Relaxed structures: I4/mcm Cr5B3(112) on P63/mmc Li3As(10-10)

2 cells of Cr5B3(112) on 3 of Li3As(10-10), with [1-10] along [0001]; the film is strained by +4.6% and +1.4% in the plane and −1.0% along its normal. The learned potential PET-MAD placed the film on the substrate, for up to three pairs of terminations. DFT then relaxed up to 6 Å on each side of the interface, with the rest of the substrate held and the rest of the film rigid, and the same atoms of each slab alone.

The interface (36 As, 48 B, 80 Cr and 108 Li atoms), relaxed in r2SCAN+rVV10:
272
Lattice="0 7.748 0 -13.0349 0 0 0 0 48" pbc="T T F"
Li -13.028 5.811 6.857
Li -8.683 5.811 6.857
Li -4.338 5.811 6.857
As -10.857 5.806 8.104
As -6.512 5.806 8.104
As -2.167 5.806 8.104
Li -10.86 0.576 8.164
Li -6.515 0.576 8.164
Li -2.17 0.576 8.164
Li -10.865 3.29 8.164
Li -6.52 3.29 8.164
Li -2.175 3.29 8.164
As -13.033 1.934 9.18
As -8.688 1.934 9.18
As -4.343 1.934 9.18
Li -8.693 4.53 9.321
Li -4.348 4.53 9.321
Li -0.004 4.53 9.321
Li -13.032 7.086 9.325
Li -8.687 7.086 9.325
Li -4.342 7.086 9.325
Li -10.862 1.93 10.527
Li -6.517 1.93 10.527
Li -2.172 1.93 10.527
Li -10.861 5.807 10.579
Li -6.516 5.807 10.579
Li -2.171 5.807 10.579
Li -8.692 0.654 11.788
Li -4.347 0.654 11.788
Li -0.002 0.654 11.788
Li -8.691 3.219 11.786
Li -4.346 3.219 11.786
Li -0.001 3.219 11.786
As -13.033 5.811 11.813
As -8.688 5.811 11.813
As -4.343 5.811 11.813
As -10.862 1.937 13.031
As -6.517 1.937 13.031
As -2.172 1.937 13.031
Li -10.862 4.527 13.031
Li -6.517 4.527 13.031
Li -2.172 4.527 13.031
Li -10.862 7.095 13.031
Li -6.517 7.095 13.031
Li -2.172 7.095 13.031
Li -8.69 1.937 14.285
Li -4.345 1.937 14.285
Li 0 1.937 14.285
Li -8.69 5.811 14.285
Li -4.345 5.811 14.285
Li 0 5.811 14.285
Li -10.862 0.653 15.539
Li -6.517 0.653 15.539
Li -2.172 0.653 15.539
Li -10.862 3.221 15.539
Li -6.517 3.221 15.539
Li -2.172 3.221 15.539
As -10.862 5.811 15.539
As -6.517 5.811 15.539
As -2.172 5.811 15.539
As -8.69 1.937 16.794
As -4.345 1.937 16.794
As 0 1.937 16.794
Li -8.69 4.527 16.794
Li -4.345 4.527 16.794
Li 0 4.527 16.794
Li -8.69 7.095 16.794
Li -4.345 7.095 16.794
Li 0 7.095 16.794
Li -10.862 1.937 18.048
Li -6.517 1.937 18.048
Li -2.172 1.937 18.048
Li -10.862 5.811 18.048
Li -6.517 5.811 18.048
Li -2.172 5.811 18.048
Li -8.69 0.653 19.302
Li -4.345 0.653 19.302
Li 0 0.653 19.302
Li -8.69 3.221 19.302
Li -4.345 3.221 19.302
Li 0 3.221 19.302
As -8.69 5.811 19.302
As -4.345 5.811 19.302
As 0 5.811 19.302
As -10.862 1.937 20.556
As -6.517 1.937 20.556
As -2.172 1.937 20.556
Li -10.862 4.527 20.556
Li -6.517 4.527 20.556
Li -2.172 4.527 20.556
Li -10.862 7.095 20.556
Li -6.517 7.095 20.556
Li -2.172 7.095 20.556
Li -8.69 1.937 21.811
Li -4.345 1.937 21.811
Li 0 1.937 21.811
Li -8.69 5.811 21.811
Li -4.345 5.811 21.811
Li 0 5.811 21.811
Li -10.862 0.653 23.065
Li -6.517 0.653 23.065
Li -2.172 0.653 23.065
Li -10.862 3.221 23.065
Li -6.517 3.221 23.065
Li -2.172 3.221 23.065
As -10.862 5.811 23.065
As -6.517 5.811 23.065
As -2.172 5.811 23.065
Li -8.694 4.622 24.148
Li -4.386 4.515 24.188
As -4.286 1.872 24.279
As -0.012 1.939 24.314
As -8.68 2.015 24.322
Li -0.041 4.551 24.254
Li -12.933 7.097 24.412
Li -4.44 7.055 24.419
Li -8.649 7.186 24.515
Li -2.075 0.97 25.532
Li -10.905 1.762 25.607
Li -6.411 1.902 25.623
Li -10.863 5.535 25.582
Li -6.497 5.452 25.608
Li -2.206 5.793 25.606
Li -3.223 3.259 26.104
Li -8.742 3.307 26.474
Li -0.196 3.164 26.635
As -0.041 5.775 26.69
As -8.666 5.857 26.761
As -4.322 5.469 26.868
Li -4.176 0.182 27.61
Li -0.01 0.405 27.673
Li -9.021 0.72 27.678
Li -6.577 7.111 27.796
As -2.193 1.66 27.896
Li -10.932 6.522 28.051
As -6.735 1.909 28.192
As -11.026 2.502 28.243
Li -4.504 3.034 28.247
Li -2.019 6.471 28.449
Li -6.073 4.854 28.644
Li -12.379 4.689 28.799
Li -8.712 3.624 28.91
Li -2.018 3.86 28.867
Li -8.574 6.181 29.099
B -9.84 1.802 29.848
B -3.36 1.866 29.831
B -9.865 0.075 29.984
B -3.422 0.111 30.01
Cr -5.344 0.943 30.131
Cr -11.839 0.963 30.104
B -6.603 2.93 30.077
B -0.039 6.897 30.137
Cr -1.318 1.024 30.215
B -0.096 2.885 30.239
B -6.599 6.817 30.216
Cr -7.862 0.964 30.26
B -2.812 4.875 30.738
Cr -10.978 3.487 30.787
B -9.341 4.875 30.752
Cr -4.492 6.228 30.85
Cr -4.457 3.511 30.936
Cr -11.008 6.255 30.895
Cr -7.082 4.861 31.084
Cr -0.556 4.853 31.075
Cr -2.049 6.797 31.268
Cr -8.64 2.927 31.366
Cr -2.109 2.937 31.38
Cr -8.619 6.795 31.423
Cr -10.233 1.006 31.887
Cr -3.688 0.997 31.895
Cr -6.209 2.303 32.108
Cr -12.738 2.301 32.174
Cr -12.767 7.415 32.178
Cr -6.234 7.414 32.167
B -8.006 1.006 32.302
B -1.491 0.989 32.284
B -10.676 2.953 32.927
B -7.434 3.951 32.944
B -0.916 3.966 32.945
Cr -9.447 4.862 32.856
Cr -2.931 4.89 32.858
B -0.927 5.785 32.941
B -10.68 6.79 32.948
B -4.175 6.789 32.942
B -4.145 2.957 32.957
B -7.432 5.769 32.959
Cr -11.93 4.857 33.077
Cr -5.414 4.871 33.096
B -6.872 1.008 33.687
B -0.368 0.994 33.697
Cr -8.619 2.354 33.805
Cr -2.095 2.357 33.806
Cr -8.623 7.392 33.809
Cr -2.119 7.388 33.804
Cr -11.152 1 34.036
Cr -4.646 1.001 34.033
Cr -12.741 2.938 34.475
Cr -6.21 2.942 34.458
Cr -12.732 6.803 34.464
Cr -6.207 6.808 34.468
Cr -7.778 4.873 34.864
Cr -1.261 4.873 34.864
Cr -10.327 3.544 35.065
Cr -3.81 3.544 35.065
Cr -10.326 6.204 35.065
Cr -3.808 6.204 35.065
B -12.08 4.873 35.227
B -5.562 4.873 35.227
Cr -7.01 0.999 35.801
Cr -0.493 0.999 35.801
B -11.511 0.087 35.937
B -4.994 0.087 35.937
B -11.511 1.913 35.937
B -4.994 1.913 35.937
B -8.253 2.936 35.935
B -1.736 2.936 35.935
B -8.252 6.811 35.935
B -1.734 6.811 35.935
Cr -9.496 1 36.07
Cr -2.978 1 36.07
B -10.953 4.873 36.623
B -4.435 4.873 36.623
Cr -12.713 3.54 36.793
Cr -6.195 3.54 36.793
Cr -12.712 6.205 36.793
Cr -6.195 6.205 36.793
Cr -8.748 4.874 36.987
Cr -2.23 4.874 36.987
Cr -10.311 2.929 37.437
Cr -3.793 2.929 37.437
Cr -10.31 6.821 37.434
Cr -3.792 6.821 37.434
Cr -11.923 1 37.868
Cr -5.405 1 37.868
Cr -7.895 2.312 38.074
Cr -1.377 2.312 38.074
Cr -7.894 7.438 38.074
Cr -1.377 7.438 38.074
B -9.645 1 38.229
B -3.127 1 38.229
Cr -11.113 4.876 38.732
Cr -4.596 4.876 38.732
B -12.357 2.95 38.884
B -5.839 2.95 38.884
B -9.101 3.964 38.888
B -2.584 3.964 38.888
B -9.101 5.786 38.886
B -2.583 5.786 38.886
B -12.359 6.799 38.887
B -5.841 6.799 38.887
Cr -7.115 4.875 39.012
Cr -0.597 4.875 39.012
Cr -10.3 2.382 39.719
Cr -3.783 2.382 39.719
Cr -10.303 7.366 39.719
Cr -3.786 7.366 39.719
B -8.574 1 39.776
B -2.056 1 39.776
Cr -12.823 1.004 39.927
Cr -6.305 1.004 39.927
Cr -7.75 2.985 40.314
Cr -1.233 2.985 40.314
Cr -7.75 6.764 40.313
Cr -1.233 6.764 40.313
Cr -9.454 4.879 40.705
Cr -2.937 4.879 40.705
Cr -11.978 3.773 40.81
Cr -5.46 3.773 40.81
Cr -11.98 5.98 40.813
Cr -5.463 5.98 40.813
B -7.306 4.874 41.184
B -0.788 4.874 41.184

The strained slab of I4/mcm Cr5B3(112) alone (48 B and 80 Cr atoms), relaxed in r2SCAN+rVV10:
128
Lattice="0 7.748 0 -13.0349 0 0 0 0 25.6" pbc="T T F"
B -9.874 0.152 7.184
B -3.357 0.152 7.184
B -9.874 1.857 7.184
B -3.356 1.857 7.184
Cr -11.83 1.004 7.358
Cr -5.312 1.004 7.358
B -6.554 2.83 7.412
B -0.036 2.83 7.412
B -6.554 6.927 7.412
B -0.037 6.927 7.412
Cr -7.84 1.004 7.485
Cr -1.322 1.004 7.485
B -9.342 4.878 7.897
B -2.825 4.878 7.897
Cr -11.011 3.502 8.065
Cr -4.493 3.502 8.065
Cr -11.011 6.255 8.065
Cr -4.493 6.255 8.065
Cr -7.003 4.878 8.255
Cr -0.486 4.878 8.255
Cr -8.576 2.967 8.472
Cr -2.059 2.967 8.472
Cr -8.576 6.79 8.472
Cr -2.059 6.79 8.472
Cr -10.233 1.004 9.147
Cr -3.715 1.004 9.147
Cr -12.738 2.31 9.395
Cr -6.221 2.31 9.395
Cr -12.739 7.447 9.395
Cr -6.221 7.447 9.395
B -8.022 1.004 9.496
B -1.504 1.004 9.496
Cr -9.464 4.878 10.038
Cr -2.946 4.878 10.038
B -7.451 3.969 10.126
B -0.934 3.969 10.126
B -7.451 5.787 10.126
B -0.934 5.787 10.126
B -10.687 2.968 10.164
B -4.17 2.968 10.164
B -10.688 6.789 10.164
B -4.17 6.789 10.164
Cr -11.942 4.878 10.276
Cr -5.425 4.878 10.276
B -6.898 1.004 10.906
B -0.381 1.004 10.906
Cr -8.632 2.366 11.003
Cr -2.114 2.366 11.003
Cr -8.632 7.391 11.003
Cr -2.114 7.391 11.003
Cr -11.164 1.004 11.263
Cr -4.646 1.004 11.263
Cr -12.743 2.951 11.666
Cr -6.226 2.951 11.667
Cr -12.743 6.805 11.666
Cr -6.225 6.805 11.666
Cr -7.787 4.877 12.069
Cr -1.269 4.877 12.069
Cr -10.336 3.548 12.269
Cr -3.818 3.548 12.269
Cr -10.335 6.209 12.27
Cr -3.817 6.209 12.27
B -12.088 4.878 12.432
B -5.571 4.878 12.432
Cr -7.019 1.003 13.005
Cr -0.501 1.003 13.005
B -11.52 0.092 13.141
B -5.003 0.092 13.141
B -11.52 1.917 13.142
B -5.003 1.917 13.142
B -8.262 2.941 13.14
B -1.744 2.941 13.14
B -8.261 6.816 13.14
B -1.743 6.816 13.14
Cr -9.504 1.004 13.275
Cr -2.987 1.004 13.275
B -10.962 4.878 13.827
B -4.444 4.878 13.827
Cr -12.721 3.545 13.998
Cr -6.204 3.545 13.998
Cr -12.721 6.21 13.997
Cr -6.203 6.21 13.997
Cr -8.756 4.879 14.191
Cr -2.239 4.879 14.191
Cr -10.319 2.933 14.641
Cr -3.802 2.933 14.641
Cr -10.319 6.825 14.639
Cr -3.801 6.825 14.639
Cr -11.932 1.005 15.073
Cr -5.414 1.005 15.073
Cr -7.903 2.317 15.279
Cr -1.386 2.317 15.279
Cr -7.903 7.442 15.279
Cr -1.385 7.442 15.279
B -9.653 1.005 15.434
B -3.136 1.005 15.434
Cr -11.122 4.88 15.936
Cr -4.604 4.88 15.936
B -12.365 2.954 16.088
B -5.848 2.954 16.088
B -9.11 3.969 16.092
B -2.592 3.969 16.092
B -9.109 5.79 16.09
B -2.592 5.79 16.09
B -12.368 6.803 16.091
B -5.85 6.803 16.091
Cr -7.123 4.879 16.216
Cr -0.606 4.879 16.216
Cr -10.309 2.386 16.924
Cr -3.792 2.386 16.924
Cr -10.312 7.37 16.924
Cr -3.794 7.37 16.924
B -8.582 1.004 16.98
B -2.065 1.004 16.98
Cr -12.832 1.008 17.131
Cr -6.314 1.008 17.131
Cr -7.759 2.99 17.518
Cr -1.241 2.99 17.518
Cr -7.759 6.769 17.518
Cr -1.242 6.769 17.518
Cr -9.463 4.884 17.91
Cr -2.946 4.884 17.91
Cr -11.987 3.778 18.015
Cr -5.469 3.778 18.015
Cr -11.989 5.985 18.018
Cr -5.472 5.985 18.018
B -7.314 4.879 18.389
B -0.797 4.879 18.389
